Relaxed structures from a DFT study of a proton bound to O at the 180° domain wall on (100) in tetragonal BaTiO3

They can include metastable forms and reference structures, such as a clean host or a free molecule. Learned potentials proposed many of the starting structures, and made any amorphous part.

The defect with the wall at one place (Ba36HO108Ti36, charge +1), relaxed in r2SCAN+rVV10:
181
Lattice="8.3186 0 0 0 7.8106 0 -0.0004 0 35.1627" pbc="T T T"
Ba 4.155 0.02 0.018
Ba 8.311 0.018 0.018
O 2.071 1.969 0.004
O 6.231 1.97 0.006
Ba 4.155 3.921 0.018
Ba 8.311 3.922 0.018
O 2.072 5.876 0.006
O 6.231 5.875 0.007
O 2.122 0.017 1.957
O 6.281 0.018 1.958
O 0.11 1.97 1.967
Ti 1.94 1.97 1.972
O 4.27 1.97 1.967
Ti 6.099 1.97 1.974
O 2.122 3.923 1.956
O 6.281 3.922 1.958
O 0.112 5.875 1.968
Ti 1.94 5.876 1.98
O 4.269 5.875 1.967
Ti 6.098 5.876 1.972
Ba 4.094 0.018 3.917
Ba 8.251 0.018 3.917
O 2.119 1.97 3.913
O 6.278 1.97 3.913
Ba 4.094 3.922 3.917
Ba 8.251 3.922 3.917
O 2.119 5.875 3.913
O 6.278 5.875 3.913
O 2.114 0.017 5.865
O 6.273 0.018 5.865
O 0.11 1.97 5.865
Ti 1.933 1.97 5.865
O 4.269 1.97 5.865
Ti 6.092 1.97 5.865
O 2.114 3.923 5.865
O 6.273 3.922 5.865
O 0.111 5.875 5.865
Ti 1.933 5.875 5.865
O 4.268 5.875 5.865
Ti 6.092 5.875 5.865
Ba 4.094 0.018 7.814
Ba 8.251 0.018 7.814
O 2.119 1.97 7.817
O 6.278 1.97 7.817
Ba 4.094 3.922 7.814
Ba 8.251 3.922 7.814
O 2.119 5.875 7.817
O 6.278 5.875 7.817
O 2.121 0.017 9.773
O 6.28 0.017 9.772
O 0.11 1.97 9.763
Ti 1.939 1.97 9.759
O 4.269 1.97 9.763
Ti 6.099 1.97 9.757
O 2.121 3.923 9.774
O 6.28 3.922 9.772
O 0.111 5.875 9.762
Ti 1.94 5.875 9.751
O 4.268 5.875 9.763
Ti 6.098 5.876 9.759
Ba 4.154 0.019 11.713
Ba 8.311 0.018 11.713
O 2.071 1.969 11.726
O 6.23 1.97 11.724
Ba 4.155 3.921 11.713
Ba 8.311 3.922 11.713
O 2.071 5.876 11.724
O 6.23 5.875 11.723
Ti 2.202 5.875 13.639
O 2.021 0.016 13.678
O 6.181 0.018 13.674
Ti 2.2 1.97 13.662
O 4.031 1.97 13.676
Ti 6.362 1.97 13.656
O 8.192 1.97 13.675
O 2.021 3.924 13.676
O 6.181 3.922 13.675
O 4.03 5.875 13.674
Ti 6.363 5.875 13.662
O 8.193 5.875 13.675
Ba 0.04 0.02 15.614
Ba 4.207 0.021 15.612
O 2.018 1.973 15.638
O 6.179 1.969 15.632
Ba 0.041 3.919 15.614
Ba 4.207 3.918 15.612
O 2.017 5.873 15.629
O 6.179 5.877 15.631
Ti 2.2 5.875 17.51
O 2.017 0.016 17.585
O 6.18 0.019 17.586
Ti 2.196 1.966 17.567
O 4.021 1.968 17.578
Ti 6.359 1.968 17.554
O 8.185 1.969 17.579
O 2.018 3.925 17.596
O 6.181 3.922 17.581
O 4.021 5.875 17.571
Ti 6.363 5.874 17.562
O 8.187 5.876 17.576
Ba 0.024 0.027 19.524
Ba 4.207 0.025 19.514
O 6.167 1.976 19.536
Ba 0.027 3.911 19.515
Ba 4.205 3.907 19.508
O 2.006 5.891 19.52
O 6.171 5.874 19.534
O 2.011 1.958 19.561
Ti 2.194 5.839 21.343
O 6.171 0.023 21.487
Ti 2.187 1.94 21.502
O 4.012 1.97 21.499
Ti 6.341 1.995 21.464
O 8.168 1.982 21.487
O 2.007 3.95 21.51
O 6.161 3.927 21.488
O 4.012 5.878 21.465
Ti 6.351 5.877 21.467
O 8.176 5.878 21.48
O 2 7.809 21.568
Ba 4.294 0.048 23.446
Ba 8.197 0.076 23.446
O 1.99 1.992 23.446
O 6.168 1.981 23.446
Ba 0.004 3.931 23.447
Ba 4.192 3.935 23.447
O 1.991 5.895 23.447
O 6.166 5.88 23.446
H 2.047 6.856 23.449
O 2 0 25.324
O 6.17 0.023 25.406
Ti 2.187 1.938 25.392
O 4.013 1.97 25.394
Ti 6.341 1.995 25.43
O 8.168 1.982 25.407
O 2.007 3.95 25.383
O 6.161 3.927 25.405
O 4.012 5.878 25.429
Ti 6.351 5.877 25.426
O 8.176 5.878 25.413
Ti 2.194 5.837 25.551
O 2.011 1.958 27.332
Ba 0.024 0.027 27.369
Ba 4.207 0.025 27.379
O 6.167 1.976 27.356
Ba 0.027 3.911 27.378
Ba 4.205 3.907 27.386
O 2.006 5.891 27.373
O 6.171 5.874 27.358
O 2.017 0.016 29.308
O 6.18 0.019 29.307
Ti 2.196 1.966 29.327
O 4.021 1.969 29.315
Ti 6.36 1.968 29.34
O 8.185 1.969 29.314
O 2.018 3.925 29.296
O 6.18 3.922 29.311
O 4.021 5.875 29.322
Ti 6.363 5.874 29.332
O 8.187 5.876 29.317
Ti 2.2 5.876 29.383
Ba 0.041 0.02 31.28
Ba 4.207 0.021 31.282
O 2.018 1.973 31.255
O 6.179 1.969 31.261
Ba 0.041 3.919 31.279
Ba 4.207 3.919 31.281
O 2.017 5.873 31.264
O 6.179 5.877 31.262
O 2.021 0.016 33.214
O 6.181 0.018 33.219
Ti 2.201 1.97 33.232
O 4.031 1.97 33.217
Ti 6.362 1.97 33.238
O 8.192 1.97 33.218
O 2.021 3.924 33.217
O 6.181 3.922 33.218
O 4.03 5.875 33.219
Ti 6.363 5.876 33.232
O 8.193 5.875 33.218
Ti 2.202 5.875 33.254

The defect with the wall at one place (Ba36HO108Ti36, charge +1), relaxed in r2SCAN+rVV10:
181
Lattice="8.3186 0 0 0 7.8106 0 -0.0004 0 35.1627" pbc="T T T"
O 2.061 1.969 0.003
O 6.22 1.97 0.002
O 2.06 5.875 0.002
O 6.22 5.875 0.002
Ti 1.931 1.971 1.941
Ti 6.088 1.97 1.934
Ti 1.929 5.876 1.917
Ti 6.087 5.875 1.94
O 2.11 0.015 1.956
O 6.269 0.018 1.952
O 0.1 1.97 1.954
O 4.258 1.97 1.953
O 2.11 3.923 1.954
O 6.269 3.922 1.954
O 0.101 5.875 1.952
O 4.257 5.875 1.953
Ba 4.09 0.02 3.892
Ba 8.242 0.021 3.89
O 2.113 1.972 3.915
O 6.27 1.969 3.91
Ba 4.09 3.919 3.892
Ba 8.243 3.918 3.89
O 2.114 5.872 3.907
O 6.271 5.877 3.909
Ti 1.935 1.965 5.846
Ti 6.09 1.967 5.832
O 0.11 5.875 5.849
Ti 1.931 5.875 5.788
Ti 6.087 5.873 5.84
O 2.114 0.015 5.862
O 6.27 0.019 5.864
O 0.11 1.968 5.856
O 4.265 1.969 5.857
O 2.113 3.924 5.874
O 6.269 3.922 5.86
O 4.263 5.875 5.854
Ba 4.107 0.026 7.803
Ba 8.242 0.024 7.793
O 2.12 1.957 7.838
O 6.282 1.976 7.815
Ba 4.104 3.91 7.793
Ba 8.244 3.906 7.785
O 2.125 5.89 7.798
O 6.279 5.875 7.813
Ti 1.937 5.836 9.619
Ti 6.108 1.993 9.742
O 0.119 5.878 9.742
Ti 6.098 5.875 9.745
O 6.279 0.025 9.765
Ti 1.944 1.938 9.782
O 0.119 1.969 9.777
O 4.282 1.982 9.764
O 2.123 3.949 9.787
O 6.288 3.928 9.766
O 4.273 5.878 9.759
O 2.131 7.809 9.847
Ba 8.155 0.047 11.725
Ba 4.253 0.076 11.725
O 2.142 1.991 11.723
O 6.282 1.982 11.725
Ba 4.127 3.93 11.724
Ba 8.258 3.935 11.724
O 2.14 5.894 11.724
O 6.284 5.882 11.724
H 2.084 6.856 11.714
O 2.131 -0.001 13.603
O 6.279 0.025 13.684
Ti 1.944 1.941 13.671
O 0.119 1.97 13.672
O 4.282 1.982 13.684
Ti 6.108 1.995 13.708
O 2.124 3.95 13.66
O 6.288 3.928 13.683
O 0.119 5.879 13.707
O 4.274 5.879 13.691
Ti 6.098 5.877 13.704
Ti 1.937 5.84 13.828
Ba 4.108 0.028 15.647
O 2.121 1.959 15.609
O 6.283 1.977 15.634
O 6.279 5.875 15.636
Ba 8.242 0.026 15.657
Ba 4.104 3.913 15.656
Ba 8.245 3.908 15.664
O 2.125 5.891 15.65
O 2.114 0.017 17.585
O 6.27 0.02 17.585
O 0.11 1.969 17.593
Ti 1.935 1.967 17.606
O 4.265 1.97 17.591
Ti 6.09 1.97 17.618
O 2.113 3.925 17.574
O 6.269 3.923 17.59
O 0.11 5.876 17.6
O 4.263 5.877 17.595
Ti 6.087 5.875 17.61
Ti 1.931 5.876 17.66
O 2.112 1.973 19.532
O 6.27 1.97 19.539
O 2.114 5.873 19.541
O 6.27 5.877 19.54
Ba 4.09 0.021 19.558
Ba 8.242 0.021 19.56
Ba 4.09 3.92 19.557
Ba 8.242 3.92 19.56
O 2.11 0.016 21.492
O 6.268 0.018 21.497
O 0.1 1.97 21.495
Ti 1.93 1.972 21.511
O 4.258 1.971 21.496
Ti 6.087 1.971 21.516
O 2.11 3.924 21.494
O 6.268 3.922 21.496
O 0.101 5.876 21.497
Ti 1.929 5.877 21.532
O 4.257 5.876 21.496
Ti 6.087 5.876 21.51
O 2.06 1.969 23.444
O 6.219 1.97 23.447
O 2.059 5.875 23.446
O 6.219 5.875 23.448
Ba 4.138 0.019 23.459
Ba 8.295 0.02 23.459
Ba 4.138 3.923 23.459
Ba 8.295 3.922 23.459
O 2.009 0.016 25.397
O 6.169 0.017 25.398
Ti 2.191 1.972 25.413
O 4.021 1.97 25.408
Ti 6.35 1.972 25.415
O 8.18 1.97 25.408
O 2.009 3.923 25.397
O 6.169 3.922 25.399
Ti 2.191 5.877 25.421
O 4.019 5.876 25.409
Ti 6.352 5.877 25.412
O 8.181 5.876 25.408
Ba 0.037 0.019 27.358
Ba 4.198 0.019 27.358
O 2.012 1.97 27.353
O 6.171 1.969 27.354
Ba 0.037 3.924 27.358
Ba 4.198 3.923 27.358
O 2.012 5.875 27.353
O 6.171 5.874 27.354
O 2.017 0.016 29.305
O 6.177 0.016 29.306
Ti 2.197 1.972 29.307
O 4.021 1.97 29.306
Ti 6.357 1.973 29.306
O 8.181 1.97 29.306
O 2.017 3.922 29.305
O 6.177 3.921 29.306
Ti 2.197 5.878 29.307
O 4.02 5.875 29.306
Ti 6.358 5.878 29.306
O 8.182 5.875 29.306
Ba 0.037 0.019 31.255
Ba 4.198 0.019 31.255
O 2.012 1.969 31.258
O 6.172 1.969 31.258
Ba 0.037 3.923 31.255
Ba 4.198 3.923 31.255
O 2.012 5.874 31.258
O 6.172 5.875 31.258
O 2.01 0.016 33.214
O 6.169 0.017 33.214
Ti 2.192 1.972 33.201
O 4.021 1.97 33.204
Ti 6.351 1.971 33.198
O 8.18 1.97 33.204
O 2.009 3.922 33.214
O 6.169 3.922 33.213
Ti 2.191 5.877 33.192
O 4.019 5.875 33.203
Ti 6.352 5.877 33.2
O 8.181 5.875 33.204
Ba 4.139 0.018 35.154
Ba 8.295 0.02 35.154
Ba 4.139 3.923 35.154
Ba 8.295 3.921 35.154

The defect with the wall at one place (Ba36HO108Ti36, charge +1), relaxed in r2SCAN+rVV10:
181
Lattice="8.3186 0 0 0 7.8106 0 -0.0004 0 35.1627" pbc="T T T"
Ba 4.145 0.018 -0.001
Ba 8.302 0.018 -0.001
O 2.065 1.97 0.003
O 6.224 1.969 0.003
Ba 4.145 3.922 -0.001
Ba 8.302 3.922 -0.001
O 2.065 5.875 0.003
O 6.224 5.875 0.003
Ti 1.932 1.97 1.948
Ti 6.091 1.97 1.945
Ti 1.932 5.875 1.939
Ti 6.09 5.875 1.948
O 2.113 0.016 1.954
O 6.272 0.017 1.954
O 0.103 1.97 1.957
O 4.262 1.97 1.956
O 2.113 3.923 1.955
O 6.272 3.922 1.953
O 0.104 5.875 1.956
O 4.261 5.875 1.956
Ba 4.088 0.018 3.898
Ba 8.244 0.018 3.897
O 2.112 1.969 3.912
O 6.271 1.97 3.91
Ba 4.088 3.921 3.898
Ba 8.244 3.921 3.897
O 2.113 5.875 3.91
O 6.271 5.875 3.909
Ti 1.928 1.97 5.845
Ti 6.087 1.97 5.837
Ti 1.928 5.875 5.821
Ti 6.085 5.875 5.843
O 2.109 0.016 5.865
O 6.267 0.018 5.861
O 0.104 1.97 5.856
O 4.263 1.97 5.856
O 2.109 3.923 5.863
O 6.267 3.922 5.862
O 0.106 5.875 5.854
O 4.262 5.875 5.855
Ba 4.092 0.02 7.797
Ba 8.244 0.02 7.795
O 2.111 1.973 7.821
O 6.274 1.969 7.815
Ba 4.092 3.918 7.797
Ba 8.244 3.919 7.795
O 2.117 5.872 7.812
O 6.272 5.877 7.814
Ti 6.098 1.966 9.735
Ti 1.937 5.875 9.692
Ti 6.092 5.872 9.744
O 2.12 0.016 9.771
O 6.278 0.019 9.774
O 0.105 1.969 9.761
Ti 1.936 1.966 9.75
O 4.266 1.968 9.756
O 2.119 3.924 9.784
O 6.278 3.923 9.769
O 0.11 5.876 9.751
O 4.263 5.875 9.757
Ba 4.164 0.027 11.704
Ba 8.298 0.024 11.707
O 2.061 1.957 11.746
O 6.222 1.976 11.724
Ba 4.161 3.901 11.698
Ba 8.301 3.915 11.697
O 2.072 5.891 11.706
O 6.228 5.875 11.721
Ti 2.2 5.837 13.531
O 6.176 0.023 13.673
Ti 2.19 1.938 13.692
O 4.021 1.97 13.691
Ti 6.348 1.995 13.652
O 8.18 1.981 13.678
O 6.167 3.927 13.674
O 2.013 3.95 13.695
O 4.024 5.878 13.66
Ti 6.357 5.877 13.657
O 8.188 5.879 13.672
O 2.007 0 13.754
Ba 4.302 0.047 15.636
Ba 8.204 0.075 15.635
O 1.998 1.991 15.636
O 6.177 1.981 15.636
Ba 0.011 3.93 15.635
Ba 4.199 3.934 15.636
O 1.999 5.894 15.637
O 6.176 5.881 15.636
H 2.055 6.856 15.642
O 2.006 7.809 17.514
O 6.177 0.024 17.596
Ti 2.193 1.94 17.581
O 4.018 1.97 17.584
Ti 6.348 1.994 17.619
O 8.174 1.981 17.597
O 2.013 3.949 17.572
O 6.167 3.927 17.595
O 4.018 5.877 17.619
Ti 6.358 5.876 17.615
O 8.182 5.878 17.603
Ti 2.2 5.837 17.74
O 2.015 1.957 19.522
O 6.171 1.976 19.546
O 6.175 5.874 19.549
Ba 0.028 0.027 19.558
Ba 4.212 0.025 19.568
Ba 0.031 3.911 19.568
Ba 4.21 3.907 19.575
O 2.01 5.89 19.562
O 2.019 0.015 21.497
O 6.182 0.019 21.497
Ti 2.198 1.966 21.516
O 4.024 1.968 21.505
Ti 6.361 1.968 21.529
O 8.187 1.969 21.504
O 2.02 3.924 21.486
O 6.183 3.922 21.501
O 4.023 5.875 21.512
Ti 6.365 5.874 21.521
O 8.189 5.876 21.507
Ti 2.202 5.875 21.572
O 2.018 1.972 23.444
Ba 0.041 0.02 23.468
Ba 4.208 0.021 23.47
O 6.179 1.969 23.45
Ba 0.041 3.919 23.468
Ba 4.208 3.919 23.47
O 2.016 5.872 23.453
O 6.178 5.876 23.452
O 2.024 0.015 25.4
O 6.185 0.018 25.404
Ti 2.204 1.971 25.421
O 4.028 1.97 25.409
Ti 6.365 1.971 25.426
O 8.189 1.97 25.409
O 2.024 3.923 25.402
O 6.185 3.921 25.403
Ti 2.205 5.876 25.443
O 4.027 5.875 25.411
Ti 6.365 5.876 25.421
O 8.19 5.875 25.41
Ba 0.045 0.019 27.366
Ba 4.208 0.019 27.367
O 2.02 1.969 27.353
O 6.179 1.97 27.355
Ba 0.045 3.922 27.366
Ba 4.208 3.922 27.367
O 2.019 5.875 27.355
O 6.179 5.875 27.355
O 2.025 0.016 29.306
O 6.185 0.017 29.308
Ti 2.205 1.971 29.317
O 4.029 1.97 29.31
Ti 6.365 1.971 29.318
O 8.189 1.97 29.31
O 2.025 3.923 29.306
O 6.185 3.922 29.308
Ti 2.205 5.876 29.324
O 4.028 5.875 29.311
Ti 6.366 5.876 29.316
O 8.189 5.875 29.31
Ba 0.044 0.018 31.263
Ba 4.205 0.018 31.263
O 2.019 1.969 31.258
O 6.179 1.969 31.259
Ba 0.044 3.922 31.263
Ba 4.205 3.922 31.263
O 2.019 5.875 31.258
O 6.179 5.875 31.259
O 2.016 0.016 33.214
O 6.176 0.017 33.215
Ti 2.198 1.971 33.211
O 4.027 1.97 33.208
Ti 6.358 1.971 33.21
O 8.187 1.97 33.208
O 2.016 3.923 33.214
O 6.176 3.922 33.215
Ti 2.198 5.876 33.21
O 4.026 5.875 33.208
Ti 6.358 5.876 33.21
O 8.188 5.875 33.208

The defect with the wall at one place (Ba36HO108Ti36, charge +1), relaxed in r2SCAN+rVV10:
181
Lattice="8.3186 0 0 0 7.8106 0 -0.0004 0 35.1627" pbc="T T T"
Ba 4.144 0.018 -0.001
Ba 8.301 0.019 -0.001
O 2.064 1.969 0.003
O 6.223 1.97 0.002
Ba 4.144 3.923 -0.001
Ba 8.301 3.922 -0.001
O 2.064 5.875 0.002
O 6.223 5.875 0.002
Ti 1.929 1.971 1.949
Ti 6.088 1.971 1.946
Ti 1.929 5.876 1.94
Ti 6.087 5.876 1.948
O 2.11 0.016 1.954
O 6.269 0.018 1.953
O 0.1 1.97 1.956
O 4.258 1.97 1.956
O 2.11 3.923 1.954
O 6.269 3.922 1.953
O 0.101 5.875 1.956
O 4.258 5.875 1.956
Ba 4.083 0.019 3.898
Ba 8.239 0.019 3.898
O 2.107 1.97 3.911
O 6.266 1.971 3.91
Ba 4.083 3.922 3.898
Ba 8.239 3.921 3.898
O 2.107 5.876 3.91
O 6.266 5.875 3.909
Ti 1.921 1.97 5.846
Ti 6.08 1.97 5.839
Ti 1.92 5.875 5.822
Ti 6.079 5.876 5.844
O 2.101 0.017 5.864
O 6.26 0.019 5.86
O 0.097 1.971 5.856
O 4.255 1.971 5.855
O 2.101 3.925 5.862
O 6.26 3.923 5.861
O 0.098 5.876 5.854
O 4.255 5.876 5.855
Ba 4.082 0.021 7.796
Ba 8.234 0.022 7.795
O 2.106 1.973 7.819
O 6.264 1.97 7.815
Ba 4.082 3.92 7.796
Ba 8.235 3.919 7.795
O 2.107 5.874 7.812
O 6.264 5.877 7.814
Ti 6.078 1.97 9.736
Ti 1.92 5.876 9.693
Ti 6.075 5.875 9.744
O 2.103 0.017 9.767
O 6.259 0.02 9.769
O 0.099 1.97 9.761
Ti 1.925 1.967 9.75
O 4.253 1.97 9.76
O 2.102 3.926 9.778
O 6.258 3.923 9.764
O 0.099 5.876 9.753
O 4.252 5.877 9.758
Ba 4.094 0.027 11.707
Ba 8.228 0.026 11.695
O 2.108 1.96 11.741
O 6.262 1.977 11.72
Ba 4.089 3.913 11.698
Ba 8.23 3.908 11.691
O 2.11 5.892 11.703
O 6.263 5.875 11.717
Ti 1.923 5.841 13.526
Ti 6.088 1.993 13.646
O 0.1 5.88 13.643
Ti 6.083 5.875 13.65
O 6.266 0.026 13.671
Ti 1.933 1.94 13.684
O 0.102 1.972 13.672
O 4.259 1.981 13.673
O 6.273 3.928 13.674
O 2.112 3.953 13.697
O 4.255 5.879 13.663
O 2.117 0.002 13.751
Ba 4.274 0.06 15.644
Ba 8.176 0.061 15.617
O 2.067 1.993 15.631
O 6.226 1.982 15.632
Ba 4.159 3.932 15.64
Ba 8.293 3.932 15.624
O 2.066 5.893 15.632
O 6.226 5.882 15.632
H 2.064 6.856 15.662
O 2.015 7.807 17.507
O 6.186 0.024 17.592
Ti 2.199 1.937 17.581
O 4.031 1.97 17.592
Ti 6.363 1.992 17.617
O 8.193 1.979 17.59
O 2.021 3.948 17.57
O 6.178 3.926 17.59
O 4.033 5.876 17.622
Ti 6.369 5.874 17.614
O 8.198 5.876 17.602
Ti 2.21 5.834 17.742
O 2.025 1.955 19.521
O 6.189 1.975 19.544
O 6.189 5.873 19.547
Ba 0.039 0.025 19.556
Ba 4.224 0.024 19.569
Ba 0.042 3.909 19.567
Ba 4.223 3.905 19.575
O 2.022 5.889 19.562
O 2.03 0.014 21.497
O 6.193 0.018 21.496
Ti 2.208 1.966 21.516
O 4.034 1.967 21.504
Ti 6.373 1.967 21.529
O 8.198 1.967 21.504
O 2.031 3.922 21.485
O 6.194 3.921 21.5
O 4.034 5.874 21.512
Ti 6.376 5.873 21.521
O 8.2 5.874 21.507
Ti 2.212 5.875 21.573
O 2.028 1.971 23.444
O 6.188 1.968 23.449
Ba 0.051 0.019 23.469
Ba 4.218 0.02 23.471
Ba 0.051 3.918 23.469
Ba 4.217 3.918 23.47
O 2.026 5.871 23.453
O 6.188 5.875 23.451
O 2.032 0.015 25.399
O 6.192 0.016 25.404
Ti 2.212 1.97 25.421
O 4.036 1.969 25.408
Ti 6.372 1.97 25.427
O 8.196 1.969 25.409
O 2.032 3.922 25.402
O 6.192 3.921 25.402
Ti 2.213 5.875 25.443
O 4.035 5.874 25.411
Ti 6.373 5.875 25.421
O 8.197 5.874 25.41
Ba 0.051 0.018 27.366
Ba 4.214 0.019 27.367
O 2.026 1.968 27.352
O 6.185 1.969 27.354
Ba 0.051 3.921 27.366
Ba 4.214 3.921 27.367
O 2.025 5.874 27.354
O 6.185 5.873 27.355
O 2.029 0.015 29.306
O 6.189 0.016 29.307
Ti 2.209 1.971 29.317
O 4.033 1.969 29.31
Ti 6.369 1.972 29.319
O 8.193 1.969 29.31
O 2.029 3.922 29.306
O 6.189 3.92 29.308
Ti 2.209 5.876 29.325
O 4.032 5.874 29.311
Ti 6.37 5.877 29.317
O 8.194 5.874 29.31
Ba 0.047 0.018 31.263
Ba 4.208 0.018 31.263
O 2.022 1.969 31.257
O 6.181 1.969 31.258
Ba 0.047 3.922 31.263
Ba 4.208 3.922 31.263
O 2.021 5.874 31.258
O 6.181 5.874 31.258
O 2.017 0.016 33.214
O 6.177 0.017 33.214
Ti 2.199 1.971 33.211
O 4.028 1.97 33.208
Ti 6.358 1.971 33.211
O 8.187 1.97 33.208
O 2.017 3.922 33.214
O 6.177 3.922 33.214
Ti 2.199 5.876 33.211
O 4.027 5.875 33.208
Ti 6.359 5.876 33.211
O 8.188 5.875 33.209

The defect with the wall at one place (Ba36HO108Ti36, charge +1), relaxed in r2SCAN+rVV10:
181
Lattice="8.3186 0 0 0 7.8106 0 -0.0004 0 35.1627" pbc="T T T"
Ba 4.143 0.018 0
Ba 8.3 0.018 0
O 2.063 1.969 0.003
O 6.223 1.969 0.003
Ba 4.143 3.922 0
Ba 8.3 3.922 0
O 2.063 5.874 0.003
O 6.222 5.875 0.003
Ti 1.93 1.971 1.95
Ti 6.089 1.97 1.947
Ti 1.93 5.876 1.941
Ti 6.088 5.876 1.949
O 2.111 0.016 1.954
O 6.27 0.017 1.954
O 0.101 1.97 1.958
O 4.26 1.97 1.957
O 2.111 3.922 1.955
O 6.27 3.922 1.954
O 0.102 5.875 1.957
O 4.259 5.875 1.957
Ba 4.086 0.018 3.899
Ba 8.242 0.019 3.899
O 2.11 1.969 3.912
O 6.269 1.97 3.91
Ba 4.086 3.921 3.899
Ba 8.242 3.921 3.899
O 2.11 5.875 3.91
O 6.269 5.875 3.91
Ti 1.926 1.97 5.846
Ti 6.084 1.969 5.84
Ti 1.925 5.874 5.823
Ti 6.083 5.875 5.845
O 2.106 0.016 5.865
O 6.264 0.018 5.861
O 0.102 1.97 5.857
O 4.26 1.97 5.856
O 2.106 3.924 5.863
O 6.264 3.922 5.862
O 0.103 5.875 5.854
O 4.259 5.875 5.856
Ba 4.089 0.02 7.797
Ba 8.241 0.021 7.795
O 2.112 1.972 7.82
O 6.27 1.969 7.815
Ba 4.089 3.919 7.798
Ba 8.241 3.918 7.796
O 2.114 5.873 7.812
O 6.271 5.876 7.814
Ti 6.087 1.968 9.738
Ti 1.928 5.875 9.693
Ti 6.084 5.875 9.745
O 2.111 0.015 9.767
O 6.267 0.018 9.768
O 0.107 1.968 9.76
Ti 1.933 1.966 9.751
O 4.262 1.968 9.761
O 2.11 3.925 9.779
O 6.266 3.922 9.764
O 0.107 5.875 9.753
O 4.26 5.875 9.759
Ba 4.103 0.026 11.707
Ba 8.237 0.024 11.698
O 2.115 1.958 11.742
O 6.277 1.976 11.719
Ba 4.099 3.91 11.698
Ba 8.239 3.906 11.691
O 2.12 5.89 11.703
O 6.274 5.875 11.717
Ti 1.93 5.836 13.525
Ti 6.101 1.992 13.647
O 0.112 5.878 13.647
O 6.272 0.025 13.67
Ti 1.937 1.938 13.686
O 0.112 1.97 13.681
O 4.274 1.982 13.669
O 2.117 3.95 13.693
O 6.281 3.929 13.67
O 4.266 5.879 13.663
Ti 6.091 5.874 13.65
O 2.123 0 13.751
Ba 8.147 0.047 15.63
Ba 4.245 0.074 15.63
O 2.132 1.992 15.629
O 6.271 1.982 15.629
Ba 4.119 3.93 15.63
Ba 8.25 3.934 15.63
O 2.131 5.894 15.628
O 6.273 5.882 15.629
H 2.075 6.856 15.631
O 2.123 7.809 17.511
O 6.273 0.024 17.592
Ti 1.94 1.939 17.575
O 0.109 1.97 17.574
O 4.269 1.981 17.588
Ti 6.1 1.994 17.614
O 2.117 3.949 17.57
O 6.282 3.927 17.591
O 0.106 5.877 17.606
O 4.261 5.878 17.594
Ti 6.091 5.876 17.61
Ti 1.93 5.838 17.735
O 2.068 1.956 19.518
O 6.227 1.976 19.541
O 6.221 5.874 19.544
Ba 4.15 0.025 19.559
Ba 8.284 0.028 19.562
Ba 4.147 3.915 19.568
Ba 8.286 3.902 19.568
O 2.057 5.89 19.559
O 2.01 0.015 21.494
O 6.17 0.018 21.492
Ti 2.193 1.968 21.517
O 4.025 1.969 21.505
Ti 6.35 1.969 21.531
O 8.183 1.968 21.51
O 2.011 3.923 21.481
O 6.17 3.922 21.497
O 4.019 5.876 21.514
Ti 6.356 5.874 21.523
O 8.186 5.875 21.509
Ti 2.193 5.877 21.574
O 2.019 1.972 23.444
Ba 0.037 0.021 23.469
Ba 4.204 0.021 23.471
O 6.175 1.969 23.451
Ba 0.038 3.919 23.469
Ba 4.204 3.92 23.471
O 2.013 5.872 23.454
O 6.176 5.876 23.451
O 2.021 0.015 25.399
O 6.181 0.017 25.405
Ti 2.202 1.971 25.422
O 4.026 1.97 25.41
Ti 6.361 1.971 25.429
O 8.186 1.97 25.41
O 2.021 3.923 25.402
O 6.181 3.921 25.403
Ti 2.202 5.876 25.445
O 4.024 5.875 25.412
Ti 6.363 5.876 25.423
O 8.187 5.875 25.411
Ba 0.043 0.019 27.367
Ba 4.205 0.019 27.368
O 2.017 1.968 27.353
O 6.176 1.969 27.355
Ba 0.043 3.922 27.367
Ba 4.205 3.922 27.368
O 2.016 5.875 27.355
O 6.176 5.874 27.356
O 2.022 0.015 29.307
O 6.182 0.016 29.308
Ti 2.203 1.972 29.318
O 4.026 1.97 29.311
Ti 6.362 1.973 29.321
O 8.186 1.97 29.311
O 2.022 3.922 29.306
O 6.182 3.921 29.308
Ti 2.203 5.877 29.327
O 4.025 5.875 29.312
Ti 6.363 5.878 29.318
O 8.187 5.875 29.311
Ba 0.042 0.019 31.264
Ba 4.203 0.019 31.265
O 2.017 1.969 31.258
O 6.177 1.969 31.259
Ba 0.042 3.923 31.264
Ba 4.203 3.923 31.265
O 2.017 5.874 31.259
O 6.177 5.874 31.259
O 2.014 0.016 33.215
O 6.174 0.017 33.215
Ti 2.196 1.971 33.212
O 4.025 1.97 33.209
Ti 6.356 1.971 33.212
O 8.185 1.97 33.209
O 2.014 3.922 33.215
O 6.174 3.922 33.215
Ti 2.196 5.877 33.212
O 4.024 5.875 33.209
Ti 6.356 5.876 33.212
O 8.186 5.875 33.209
